Relaxed point defects in Lu3Sb5O12 (I-43m)

Each is one defect in a periodic cell, named by the atoms that it adds and removes. Nearby atoms may have rearranged, and its site needn't be the most stable one. Unless it was free, the lattice is the bulk crystal's, which may come from another functional.

Lu in place of one O atom (Lu13O47Sb20, charge +3), loosely relaxed in r2SCAN:
80
Lattice="0 0 -10.6667 0 10.6667 0 10.6667 0 0" pbc="T T T"
Lu 2.677 5.319 -10.659
Lu 7.986 5.342 -10.659
Sb 7.701 10.657 -10.662
O 4.285 4.287 -9.667
O 1.161 6.614 -9.702
O 4.25 9.527 -9.562
O 6.527 1.147 -9.512
O 9.729 4.252 -9.505
O 6.459 6.439 -9.516
O 3.83 1.456 -9.238
O 1.557 3.631 -9.212
O 7.024 9.239 -9.152
O 6.764 3.835 -9.07
O 9.25 7.195 -9.138
O 3.856 6.801 -8.993
Sb 5.275 5.33 -8.343
Sb 7.8 2.456 -8.19
Lu 10.665 5.827 -8.098
Sb 2.645 8.124 -8.115
Lu 5.352 10.59 -7.983
Sb 2.853 2.533 -7.875
Lu 10.586 2.828 -7.916
Sb 7.843 7.931 -7.895
Sb 10.65 10.433 -7.68
O 9.141 9.272 -6.976
O 1.66 6.772 -6.914
O 6.74 1.573 -6.819
O 8.766 3.788 -6.829
O 3.914 8.872 -6.758
O 9.913 1.21 -6.474
O 0.764 4.159 -6.474
O 4.189 0.995 -6.397
O 9.528 6.472 -6.39
O 6.454 9.547 -6.374
O 1.127 9.577 -6.378
Sb 2.24 5.183 -5.48
Sb 8.285 5.31 -5.385
Sb 5.255 2.283 -5.308
Sb 5.437 8.258 -5.288
Lu 8.016 10.662 -5.294
Lu 0.011 7.971 -5.242
Lu 2.751 10.495 -5.201
Lu 10.614 2.635 -4.868
O 1.121 6.322 -4.341
O 1.162 0.994 -4.175
O 6.436 1.103 -4.243
O 9.484 4.31 -4.176
O 4.325 9.457 -4.176
O 9.635 9.623 -4.242
O 1.693 3.73 -3.936
O 3.859 1.588 -3.84
O 9.038 6.885 -3.808
O 6.905 9.015 -3.841
O 1.53 9.107 -3.653
O 9.213 1.511 -3.535
Sb 0.094 10.545 -2.943
Sb 2.847 7.839 -2.768
Sb 7.823 2.776 -2.74
Lu 10.623 5.484 -2.692
Lu 5.385 10.641 -2.651
Sb 2.617 2.519 -2.566
Sb 8.13 8.121 -2.521
Sb 5.345 5.341 -2.367
O 3.902 3.812 -1.761
O 6.822 6.842 -1.68
O 1.398 7.083 -1.61
O 3.643 9.141 -1.463
O 7.022 1.483 -1.444
O 9.123 3.702 -1.446
O 1.088 4.323 -1.178
O 4.241 1.056 -1.117
O 6.441 4.27 -1.128
O 4.228 6.404 -1.125
O 9.57 6.459 -1.025
O 6.431 9.594 -1.035
Sb 10.638 3.066 -0.236
Lu 5.317 2.671 -0.051
Sb 0.045 7.798 -0.148
Lu 5.344 7.963 -0.021
Sb 3.04 10.634 -0.001

Lu in place of one O atom (Lu13O47Sb20, charge +5), loosely relaxed in r2SCAN:
80
Lattice="0 0 -10.6667 0 10.6667 0 10.6667 0 0" pbc="T T T"
Sb 7.701 10.653 -10.663
O 1.179 6.51 -9.676
O 9.749 4.26 -9.554
O 6.504 6.437 -9.559
O 4.224 9.545 -9.557
O 6.532 1.155 -9.507
O 4.111 4.209 -9.488
O 3.888 1.471 -9.19
O 1.528 3.125 -9.198
O 6.98 9.243 -9.177
O 6.654 3.829 -9.101
O 9.359 7.371 -9.072
O 3.925 6.807 -9.005
Sb 5.352 5.431 -8.328
Sb 7.688 2.454 -8.198
Sb 3.179 2.939 -8.168
Lu 10.608 5.874 -8.052
Sb 2.645 8.083 -8.104
Lu 5.281 10.612 -7.952
Lu 10.474 2.926 -7.9
Sb 7.832 7.992 -7.897
Sb 10.611 10.342 -7.719
O 9.031 9.433 -6.999
O 8.724 3.909 -6.898
O 1.67 6.732 -6.896
O 6.654 1.594 -6.805
O 3.886 8.854 -6.742
O 10.238 1.272 -6.575
O 0.822 4.132 -6.49
O 4.073 1.026 -6.385
O 9.507 6.556 -6.355
O 1.112 9.533 -6.41
O 6.415 9.523 -6.383
Sb 2.253 5.172 -5.45
Sb 8.295 5.337 -5.369
Sb 5.169 2.269 -5.268
Sb 5.402 8.232 -5.295
Lu 0.047 7.948 -5.164
Lu 2.727 10.459 -5.17
Lu 7.934 10.59 -5.212
Lu 0.005 2.624 -4.832
O 1.163 6.305 -4.294
O 9.64 9.627 -4.256
O 6.397 1.113 -4.225
O 9.509 4.304 -4.216
O 4.315 9.436 -4.165
O 1.17 0.965 -4.125
O 1.71 3.72 -3.905
O 6.918 8.996 -3.858
O 3.846 1.567 -3.783
O 9.1 6.884 -3.763
O 9.193 1.505 -3.564
O 1.503 9.065 -3.603
Sb 0.063 10.537 -2.916
Sb 7.797 2.765 -2.804
Sb 2.871 7.82 -2.781
Lu 10.616 5.453 -2.676
Lu 5.357 10.636 -2.649
Sb 2.603 2.509 -2.51
Sb 8.16 8.129 -2.515
Sb 5.385 5.369 -2.399
O 3.875 3.841 -1.714
O 6.876 6.807 -1.713
O 1.516 6.972 -1.556
O 9.097 3.748 -1.519
O 3.633 9.137 -1.455
O 7.018 1.515 -1.439
O 4.234 1.049 -1.103
O 1.065 4.26 -1.136
O 6.418 4.273 -1.135
O 4.307 6.422 -1.121
O 6.438 9.604 -1.056
O 9.605 6.488 -1.001
Sb 10.536 3.001 -0.301
Lu 2.675 5.394 -0.165
Lu 5.352 2.649 -0.125
Lu 7.995 5.336 -0.077
Sb 0.123 7.773 -0.118
Lu 5.364 8.011 -0.004
Sb 3.016 10.595 -0.04

Lu in place of one O atom (Lu13O47Sb20, charge -1), loosely relaxed in r2SCAN:
80
Lattice="0 0 -10.6667 0 10.6667 0 10.6667 0 0" pbc="T T T"
Sb 7.727 0.001 -10.634
Lu 5.437 2.708 -10.555
Sb 0.044 3.048 -10.633
Lu 7.983 5.27 -10.561
Lu 2.657 5.362 -10.574
Sb 10.504 7.578 -10.627
Lu 5.368 8.002 -10.603
Sb 3.242 0.135 -10.541
Sb 0.587 10.26 -10.352
O 4.317 4.316 -9.658
O 6.519 1.079 -9.536
O 9.607 4.231 -9.509
O 6.42 6.422 -9.521
O 1.045 6.474 -9.538
O 4.358 9.606 -9.467
O 1.561 3.727 -9.212
O 3.897 1.585 -9.116
O 9.106 6.843 -9.078
O 7.102 9.167 -9.149
O 6.847 3.835 -8.972
O 3.874 6.788 -8.929
Sb 5.296 5.318 -8.309
Sb 8.139 2.566 -8.026
Lu 10.663 5.363 -7.954
Sb 2.628 8.093 -7.967
Lu 5.452 0.037 -7.917
Sb 2.565 2.548 -7.832
Sb 7.911 7.876 -7.842
Lu 0.064 10.651 -7.436
O 9.304 9.118 -7.142
O 6.74 1.745 -6.822
O 1.712 6.697 -6.799
O 8.855 3.938 -6.739
O 4.008 8.849 -6.656
O 9.451 1.295 -6.43
O 0.985 4.207 -6.359
O 9.589 6.444 -6.353
O 4.245 0.971 -6.336
O 1.34 9.437 -6.34
O 6.529 9.606 -6.338
Sb 5.227 2.362 -5.346
Sb 2.297 5.266 -5.327
Sb 8.261 5.469 -5.288
Lu 0.047 7.999 -5.307
Lu 8.004 0.144 -5.25
Lu 10.453 2.798 -5.229
Sb 5.498 8.326 -5.236
Lu 2.81 10.493 -5.172
O 1.045 1.075 -4.647
O 9.662 9.676 -4.336
O 6.371 1.184 -4.238
O 9.441 4.379 -4.154
O 1.116 6.423 -4.221
O 4.38 9.486 -4.089
O 8.969 6.951 -3.85
O 3.797 1.681 -3.822
O 1.569 3.82 -3.801
O 6.943 9.132 -3.769
O 9.121 1.613 -3.693
O 1.565 9.295 -3.541
Sb 0.082 0.149 -3.155
Sb 7.85 2.859 -2.723
Lu 5.435 0.055 -2.613
Lu 0.014 5.361 -2.636
Sb 2.76 7.967 -2.596
Sb 2.554 2.605 -2.532
Sb 8.138 8.157 -2.485
Sb 5.301 5.4 -2.311
O 3.802 3.934 -1.766
O 6.769 6.922 -1.699
O 7.084 1.493 -1.471
O 9.165 3.628 -1.444
O 1.359 7.102 -1.434
O 3.667 9.276 -1.346
O 4.38 1.193 -1.084
O 1.105 4.3 -1.074
O 6.396 4.306 -1.093
O 9.482 6.295 -1.096
O 4.22 6.473 -1.051
O 6.448 9.603 -1.019

Lu in place of one O atom (Lu13O47Sb20, charge -3), loosely relaxed in r2SCAN:
80
Lattice="0 0 -10.6667 0 10.6667 0 10.6667 0 0" pbc="T T T"
Sb 2.94 0.075 -10.604
Lu 2.566 5.301 -10.634
Sb 7.683 10.626 -10.607
Lu 8.108 5.14 -10.457
O 4.298 4.319 -9.804
O 6.469 6.374 -9.664
O 1.107 6.661 -9.698
O 6.458 1.071 -9.585
O 4.222 9.576 -9.625
O 3.787 1.591 -9.257
O 6.683 3.77 -9.077
O 3.906 6.799 -9.103
O 9.251 7.161 -9.103
O 7.064 9.227 -9.104
O 1.709 4.036 -8.899
O 9.467 4.274 -8.937
Sb 0.627 10.328 -8.543
Sb 5.289 5.313 -8.434
Lu 0.124 2.577 -8.176
Sb 2.685 8.117 -8.114
Sb 7.911 2.691 -7.953
Lu 0.082 5.693 -8.037
Lu 5.37 10.6 -8.006
Sb 2.984 2.729 -7.762
Sb 7.884 7.922 -7.792
O 6.677 1.53 -6.886
O 1.692 6.77 -6.839
O 4.02 8.896 -6.804
O 9.094 9.088 -6.789
O 1.189 9.639 -6.597
O 7.865 3.973 -6.457
O 4.205 0.979 -6.426
O 9.668 1.669 -6.392
O 0.675 4.171 -6.375
O 6.5 9.588 -6.381
O 9.516 6.38 -6.346
Lu 8.233 0.123 -5.523
Sb 2.181 5.201 -5.456
Sb 5.357 2.239 -5.366
Lu 0.005 8.118 -5.41
Sb 5.477 8.313 -5.299
Lu 2.699 10.516 -5.29
Sb 8.211 5.49 -5.159
Lu 10.606 2.712 -4.833
O 1.067 6.363 -4.353
O 6.512 1.042 -4.293
O 9.664 9.71 -4.283
O 1.166 1.025 -4.167
O 4.319 9.506 -4.246
O 9.441 4.359 -4.043
O 3.905 1.553 -3.874
O 1.733 3.788 -3.852
O 6.864 8.987 -3.805
O 1.573 9.099 -3.779
O 9.151 6.991 -3.725
O 9.196 1.493 -3.514
Sb 0.08 10.605 -2.907
Sb 2.842 7.808 -2.839
Sb 7.799 2.732 -2.72
Lu 5.391 10.623 -2.659
Sb 2.689 2.475 -2.572
Lu 0.054 5.521 -2.62
Sb 8.098 8.156 -2.493
Sb 5.373 5.318 -2.368
O 3.991 3.767 -1.807
O 6.708 6.91 -1.795
O 1.431 7.048 -1.627
O 3.684 9.063 -1.553
O 6.959 1.41 -1.515
O 8.979 3.415 -1.18
O 4.183 6.344 -1.173
O 4.301 1.048 -1.107
O 1.037 4.195 -1.106
O 6.507 4.279 -1.135
O 9.529 6.306 -0.961
O 6.434 9.55 -1.017
Sb 0.055 2.467 -0.694
Lu 5.272 7.919 -0.08
Lu 5.355 2.649 -0.048
Sb 10.538 7.816 -0.034

Lu in place of one O atom (Lu13O47Sb20, charge +2, atomic moments summing to 0.6 μB), loosely relaxed in r2SCAN:
80
Lattice="0 0 -10.6667 0 10.6667 0 10.6667 0 0" pbc="T T T"
Lu 2.648 5.321 -10.653
Sb 7.69 10.655 -10.654
Lu 7.993 5.337 -10.631
O 4.26 4.268 -9.677
O 1.096 6.521 -9.634
O 4.245 9.518 -9.563
O 6.543 1.143 -9.502
O 9.737 4.184 -9.52
O 6.431 6.424 -9.509
O 1.553 3.503 -9.273
O 3.851 1.439 -9.227
O 6.974 9.208 -9.187
O 6.734 3.828 -9.131
O 9.189 7.136 -9.137
O 3.833 6.759 -8.98
Sb 5.258 5.305 -8.347
Sb 7.812 2.536 -8.184
Sb 2.627 8.085 -8.096
Lu 10.553 5.725 -8.019
Sb 0.078 10.231 -8.025
Lu 5.342 10.608 -7.992
Sb 2.856 2.527 -7.881
Lu 10.586 2.664 -7.856
Sb 7.83 7.971 -7.884
O 9.084 9.429 -7.138
O 8.723 4.076 -7.016
O 1.596 6.78 -6.889
O 6.704 1.675 -6.839
O 3.905 8.889 -6.771
O 0.762 4.131 -6.465
O 4.192 1.008 -6.387
O 9.496 6.588 -6.353
O 1.092 9.612 -6.439
O 6.475 9.607 -6.36
O 9.732 1.463 -6.29
Sb 2.242 5.167 -5.483
Lu 8.143 0.135 -5.429
Sb 8.271 5.367 -5.378
Sb 5.27 2.288 -5.294
Sb 5.471 8.286 -5.287
Lu 0.075 7.996 -5.239
Lu 2.729 10.485 -5.245
Lu 0 2.631 -4.772
O 6.496 1.101 -4.275
O 1.118 6.289 -4.321
O 9.624 9.649 -4.286
O 9.49 4.329 -4.217
O 4.304 9.456 -4.196
O 1.2 0.955 -4.116
O 1.82 3.703 -3.963
O 3.913 1.55 -3.814
O 9.04 6.892 -3.771
O 6.832 8.963 -3.784
O 1.517 9.052 -3.679
O 9.302 1.53 -3.385
Sb 0.072 10.517 -2.927
Sb 2.838 7.81 -2.754
Sb 7.858 2.791 -2.704
Lu 10.586 5.496 -2.663
Lu 5.414 10.637 -2.699
Sb 2.67 2.497 -2.559
Sb 8.112 8.128 -2.506
Sb 5.359 5.344 -2.357
O 3.954 3.791 -1.763
O 6.831 6.84 -1.637
O 9.145 3.754 -1.451
O 1.428 7.05 -1.55
O 3.629 9.124 -1.461
O 7.039 1.495 -1.424
O 1.101 4.307 -1.202
O 4.266 1.033 -1.119
O 6.465 4.262 -1.137
O 4.234 6.386 -1.106
O 9.555 6.473 -1.009
O 6.421 9.605 -1.042
Sb 0.009 3.037 -0.226
Lu 5.326 2.665 -0.052
Sb 0.03 7.767 -0.06
Lu 5.354 7.965 -0.014
Sb 3.055 10.62 -0.014

Lu in place of one O atom (Lu13O47Sb20, charge +4, atomic moments summing to 0.5 μB), loosely relaxed in r2SCAN:
80
Lattice="0 0 -10.6667 0 10.6667 0 10.6667 0 0" pbc="T T T"
Sb 7.695 10.648 -10.661
O 1.158 6.56 -9.68
O 4.225 9.53 -9.555
O 6.527 1.143 -9.508
O 4.165 4.182 -9.488
O 9.739 4.251 -9.529
O 6.465 6.421 -9.535
O 1.562 3.552 -9.288
O 3.852 1.456 -9.234
O 6.984 9.225 -9.177
O 6.721 3.826 -9.087
O 9.288 7.272 -9.113
O 3.888 6.79 -8.963
Sb 5.312 5.363 -8.32
Sb 7.781 2.465 -8.2
Sb 3.007 2.765 -8.064
Lu 10.616 5.849 -8.065
Sb 2.641 8.102 -8.104
Lu 5.319 10.605 -7.979
Lu 10.583 2.862 -7.929
Sb 7.83 7.96 -7.902
Sb 10.626 10.413 -7.686
O 9.079 9.365 -7.022
O 8.783 3.871 -6.905
O 1.639 6.771 -6.889
O 6.742 1.594 -6.805
O 3.891 8.871 -6.739
O 10.02 1.258 -6.508
O 0.792 4.156 -6.49
O 4.167 1.016 -6.392
O 9.507 6.533 -6.368
O 6.437 9.542 -6.385
O 1.117 9.583 -6.388
Sb 2.246 5.181 -5.466
Sb 8.289 5.323 -5.382
Sb 5.24 2.28 -5.292
Sb 5.431 8.247 -5.292
Lu 7.993 10.639 -5.281
Lu 0.045 7.962 -5.204
Lu 2.764 10.48 -5.193
Lu 10.653 2.627 -4.851
O 1.143 6.307 -4.306
O 9.643 9.63 -4.262
O 1.175 0.968 -4.16
O 6.443 1.111 -4.234
O 9.503 4.308 -4.205
O 4.327 9.438 -4.163
O 1.737 3.706 -3.956
O 6.917 9.013 -3.862
O 3.879 1.573 -3.811
O 9.057 6.883 -3.79
O 1.518 9.069 -3.631
O 9.225 1.518 -3.528
Sb 0.083 10.537 -2.934
Sb 7.811 2.764 -2.767
Sb 2.849 7.813 -2.759
Lu 10.594 5.484 -2.68
Lu 5.383 10.64 -2.657
Sb 2.62 2.507 -2.551
Sb 8.135 8.128 -2.519
Sb 5.342 5.347 -2.362
O 3.875 3.816 -1.708
O 6.837 6.824 -1.696
O 1.452 7.014 -1.566
O 9.096 3.734 -1.475
O 3.635 9.124 -1.451
O 7.019 1.495 -1.437
O 1.066 4.286 -1.205
O 4.238 1.04 -1.113
O 6.415 4.266 -1.119
O 4.258 6.384 -1.078
O 9.573 6.482 -1.007
O 6.43 9.591 -1.05
Sb 10.586 3.043 -0.279
Lu 5.326 2.652 -0.072
Sb 0.078 7.787 -0.122
Lu 2.651 5.311 -0.047
Lu 7.98 5.33 -0.029
Lu 5.349 7.98 -0.003
Sb 3.022 10.597 -0.036

Lu in place of one O atom (Lu13O47Sb20, charge -2, atomic moments summing to 0.5 μB), loosely relaxed in r2SCAN:
80
Lattice="0 0 -10.6667 0 10.6667 0 10.6667 0 0" pbc="T T T"
Lu 2.553 5.322 -10.627
Sb 7.671 10.636 -10.625
Lu 8.114 5.163 -10.438
O 4.278 4.313 -9.794
O 1.112 6.676 -9.67
O 6.455 1.072 -9.589
O 6.465 6.378 -9.599
O 4.276 9.57 -9.601
O 3.793 1.561 -9.285
O 6.663 3.772 -9.081
O 3.876 6.804 -9.071
O 9.214 7.114 -9.141
O 7.056 9.203 -9.143
O 1.679 4.034 -8.912
O 9.466 4.258 -8.932
Sb 5.263 5.298 -8.41
Sb 0.243 10.164 -8.372
Lu 0.093 2.54 -8.206
Sb 2.674 8.132 -8.11
Sb 7.899 2.71 -7.959
Lu 0.094 5.673 -8.032
Lu 5.39 10.609 -7.993
Sb 2.946 2.701 -7.82
Sb 7.902 7.942 -7.82
O 9.184 9.208 -6.964
O 6.662 1.556 -6.884
O 1.71 6.799 -6.859
O 4.018 8.878 -6.793
O 1.166 9.62 -6.556
O 7.844 4.016 -6.483
O 4.191 0.961 -6.423
O 9.656 1.698 -6.389
O 0.713 4.164 -6.381
O 6.538 9.584 -6.378
O 9.535 6.411 -6.342
Lu 8.215 0.182 -5.503
Sb 2.22 5.194 -5.465
Sb 5.316 2.255 -5.381
Lu 0.035 8.086 -5.352
Sb 5.493 8.311 -5.296
Lu 2.702 10.496 -5.265
Sb 8.218 5.502 -5.168
Lu 10.62 2.722 -4.836
O 6.51 1.086 -4.306
O 1.108 6.351 -4.348
O 9.651 9.714 -4.333
O 1.159 1.017 -4.174
O 4.332 9.493 -4.227
O 9.455 4.367 -4.062
O 3.897 1.537 -3.88
O 1.772 3.775 -3.877
O 6.882 9.009 -3.796
O 1.561 9.078 -3.754
O 9.18 7.01 -3.712
O 9.179 1.491 -3.527
Sb 0.034 10.621 -2.931
Sb 2.836 7.804 -2.806
Sb 7.802 2.767 -2.711
Lu 5.437 10.643 -2.704
Sb 2.697 2.484 -2.582
Lu 0.056 5.518 -2.613
Sb 8.114 8.168 -2.482
Sb 5.395 5.334 -2.36
O 4.045 3.736 -1.84
O 6.734 6.925 -1.765
O 1.458 6.999 -1.604
O 6.952 1.432 -1.52
O 3.614 9.088 -1.476
O 9.001 3.425 -1.184
O 4.291 1.016 -1.132
O 1.063 4.181 -1.127
O 6.525 4.293 -1.124
O 4.209 6.345 -1.148
O 9.542 6.305 -0.961
O 6.417 9.563 -1.034
Sb 0.067 2.461 -0.715
Lu 5.35 2.66 -0.054
Sb 3.038 0.001 0
Sb 10.536 7.814 -0.015
Lu 5.317 7.909 -0.044

Lu in place of one O atom (Lu13O47Sb20, charge -4, atomic moments summing to 0.5 μB), loosely relaxed in r2SCAN:
80
Lattice="0 0 -10.6667 0 10.6667 0 10.6667 0 0" pbc="T T T"
Lu 2.548 5.309 -10.641
Sb 7.702 10.654 -10.609
Sb 2.831 0.163 -10.501
Lu 8.134 5.146 -10.481
O 4.292 4.313 -9.823
O 6.472 6.384 -9.696
O 1.115 6.683 -9.692
O 6.459 1.078 -9.579
O 4.196 9.593 -9.615
O 3.793 1.602 -9.228
O 6.688 3.771 -9.11
O 3.904 6.81 -9.111
O 9.274 7.213 -9.108
O 7.06 9.247 -9.092
O 1.717 4.114 -8.852
O 9.472 4.314 -8.944
Sb 5.299 5.32 -8.47
Sb 0.589 10.347 -8.492
Lu 0.116 2.613 -8.194
Sb 2.687 8.127 -8.119
Sb 7.897 2.691 -7.956
Lu 0.094 5.715 -8.03
Lu 5.364 10.597 -8.014
Sb 7.887 7.936 -7.801
Sb 2.972 2.76 -7.748
O 6.669 1.531 -6.882
O 1.679 6.807 -6.809
O 4.018 8.877 -6.806
O 9.09 9.097 -6.78
O 1.179 9.651 -6.578
O 7.829 4.009 -6.501
O 4.185 0.965 -6.429
O 9.63 1.672 -6.394
O 0.661 4.177 -6.377
O 9.506 6.396 -6.354
O 6.494 9.581 -6.39
Lu 8.212 0.113 -5.504
Sb 2.148 5.201 -5.42
Lu 0.003 8.108 -5.377
Sb 5.339 2.199 -5.336
Sb 5.488 8.296 -5.306
Lu 2.695 10.491 -5.259
Sb 8.199 5.496 -5.179
Lu 10.61 2.687 -4.853
O 6.492 0.991 -4.288
O 0.99 6.315 -4.321
O 4.329 9.481 -4.262
O 9.646 9.7 -4.267
O 1.144 0.99 -4.165
O 9.43 4.339 -4.118
O 3.899 1.499 -3.875
O 1.722 3.769 -3.871
O 1.589 9.045 -3.787
O 6.872 8.974 -3.82
O 9.125 6.964 -3.715
O 9.213 1.494 -3.499
Sb 2.849 7.735 -2.871
Sb 0.038 10.626 -2.877
Sb 7.847 2.8 -2.697
Sb 2.695 2.461 -2.553
Lu 10.663 5.41 -2.555
Lu 5.342 10.596 -2.638
Sb 8.101 8.156 -2.498
Sb 5.394 5.317 -2.382
O 4.063 3.723 -1.86
O 6.703 6.923 -1.802
O 1.463 6.974 -1.622
O 3.783 8.969 -1.646
O 7.01 1.467 -1.468
O 9.118 3.646 -1.384
O 4.195 6.303 -1.173
O 4.254 1.049 -1.093
O 1.1 4.128 -1.105
O 6.53 4.28 -1.141
O 6.442 9.579 -1.014
O 9.54 6.367 -0.943
Sb 0.149 2.331 -0.581
Lu 5.357 2.645 -0.073
Lu 5.238 7.951 -0.109
Sb 10.571 7.852 -0.036

Sb in place of one O atom (Lu12O47Sb21, charge +1, atomic moments summing to 1.2 μB), relaxed in r2SCAN:
80
Lattice="0 0 -10.6667 0 10.6667 0 10.6667 0 0" pbc="T T T"
O 6.422 6.422 -9.661
O 6.462 1.027 -9.636
O 9.625 4.234 -9.591
O 1.027 6.467 -9.634
O 4.237 9.621 -9.594
O 3.726 1.612 -9.281
O 1.617 3.728 -9.285
O 6.839 3.756 -9.16
O 3.755 6.833 -9.158
O 9.153 7.02 -9.239
O 7.024 9.151 -9.245
Sb 5.129 5.132 -8.933
Sb 8.106 2.535 -8.146
Sb 2.535 8.105 -8.146
Lu 5.345 0.03 -8.034
Lu 0.027 5.35 -8.032
Sb 7.855 7.857 -7.951
Sb 2.775 2.775 -7.935
Sb 10.616 10.619 -7.734
O 1.48 1.484 -7.141
O 9.154 9.154 -7.079
O 6.794 1.677 -6.884
O 1.672 6.799 -6.883
O 8.961 3.814 -6.834
O 3.813 8.958 -6.833
O 4.213 1.104 -6.46
O 9.581 1.053 -6.478
O 1.103 4.215 -6.462
O 9.568 6.401 -6.466
O 1.053 9.583 -6.481
O 6.4 9.571 -6.47
Sb 5.407 5.407 -6.255
Lu 0 2.624 -5.398
Lu 10.634 8.007 -5.381
Lu 8.007 10.63 -5.378
Lu 2.624 10.664 -5.395
Sb 5.337 2.277 -5.342
Sb 2.277 5.335 -5.34
Sb 8.42 5.285 -5.33
Sb 5.288 8.42 -5.331
O 1.084 1.085 -4.286
O 6.452 1.051 -4.287
O 9.674 4.205 -4.26
O 1.052 6.452 -4.285
O 9.587 9.583 -4.271
O 4.209 9.672 -4.26
O 8.998 6.827 -3.887
O 6.835 8.998 -3.894
O 3.881 1.741 -3.841
O 1.743 3.879 -3.845
O 9.187 1.468 -3.672
O 1.475 9.189 -3.678
Sb 0.004 0.003 -3.037
Sb 7.92 2.755 -2.808
Sb 2.756 7.919 -2.809
Lu 5.361 0.008 -2.707
Lu 0.002 5.364 -2.706
Sb 2.575 2.575 -2.562
Sb 8.094 8.094 -2.612
Sb 5.329 5.331 -2.367
O 6.79 6.799 -1.814
O 3.831 3.831 -1.584
O 7.003 1.493 -1.522
O 9.159 3.595 -1.466
O 1.489 7.009 -1.522
O 3.599 9.161 -1.471
O 4.244 1.045 -1.146
O 1.043 4.247 -1.148
O 6.406 4.259 -1.131
O 4.256 6.407 -1.131
O 9.565 6.419 -1.126
O 6.421 9.568 -1.13
Lu 5.427 2.56 -0.136
Lu 2.557 5.43 -0.137
Sb 3.004 0.009 -0.034
Sb 0.015 3.003 -0.033
Lu 8.028 5.293 -0.036
Sb 10.588 7.688 -0.027
Lu 5.299 8.027 -0.042
Sb 7.687 10.592 -0.029

Sb in place of one O atom (Lu12O47Sb21, charge +3), loosely relaxed in r2SCAN:
80
Lattice="0 0 -10.6667 0 10.6667 0 10.6667 0 0" pbc="T T T"
O 1.143 6.553 -9.694
O 6.576 1.103 -9.589
O 4.351 4.255 -9.62
O 9.663 4.344 -9.61
O 6.491 6.495 -9.59
O 4.264 9.59 -9.547
O 3.982 1.554 -9.215
O 1.811 3.898 -9.071
O 9.273 7.17 -9.116
O 7.087 9.238 -9.131
O 6.862 3.903 -8.984
O 3.9 6.806 -8.992
Sb 5.407 5.395 -8.35
Lu 10.647 5.636 -8.111
Sb 2.609 8.061 -8.092
Lu 5.453 -0.001 -8.025
Sb 0.83 2.523 -7.963
Sb 8.035 2.582 -8.024
Sb 3.495 2.918 -7.924
Sb 7.803 7.823 -7.933
Sb 10.361 10.332 -7.648
O 1.646 6.679 -6.914
O 9.062 9.071 -6.867
O 6.731 1.602 -6.845
O 3.785 8.826 -6.666
O 4.161 1.075 -6.459
O 8.675 3.715 -6.504
O 0.782 4.049 -6.531
O 1.051 9.598 -6.462
O 9.655 1.006 -6.384
O 9.532 6.367 -6.386
O 6.377 9.517 -6.391
Sb 2.227 5.166 -5.441
Sb 5.298 2.292 -5.316
Sb 8.231 5.388 -5.275
Lu 10.634 7.957 -5.268
Sb 5.351 8.256 -5.286
Lu 2.714 10.514 -5.263
Lu 7.948 10.588 -5.262
Lu 10.371 2.671 -5.03
O 1.067 1.051 -4.353
O 1.14 6.352 -4.337
O 6.407 1.083 -4.234
O 4.292 9.511 -4.175
O 9.609 9.599 -4.21
O 9.422 4.345 -4.084
O 3.826 1.639 -3.873
O 1.551 3.773 -3.944
O 9.065 6.918 -3.824
O 6.87 8.995 -3.841
O 1.523 9.152 -3.689
O 9.146 1.511 -3.557
Sb 0.085 10.635 -3.017
Sb 7.761 2.765 -2.797
Sb 2.814 7.884 -2.784
Lu 0.001 5.464 -2.683
Sb 2.543 2.556 -2.621
Lu 5.357 10.653 -2.641
Sb 8.125 8.137 -2.526
Sb 5.306 5.363 -2.397
O 3.775 3.903 -1.803
O 6.825 6.82 -1.732
O 1.434 7.055 -1.594
O 6.992 1.471 -1.493
O 9.024 3.653 -1.455
O 3.589 9.18 -1.435
O 6.383 4.269 -1.158
O 4.229 1.094 -1.11
O 1.018 4.262 -1.115
O 4.243 6.433 -1.121
O 9.571 6.466 -1.059
O 6.411 9.585 -1.043
Sb 10.455 3.053 -0.21
Lu 5.441 2.613 -0.065
Lu 2.676 5.321 -0.051
Lu 7.966 5.346 -0.072
Sb 0.038 7.762 -0.11
Lu 5.305 7.999 -0.025
Sb 7.73 10.63 -0.027
Sb 3.044 10.652 -0.004
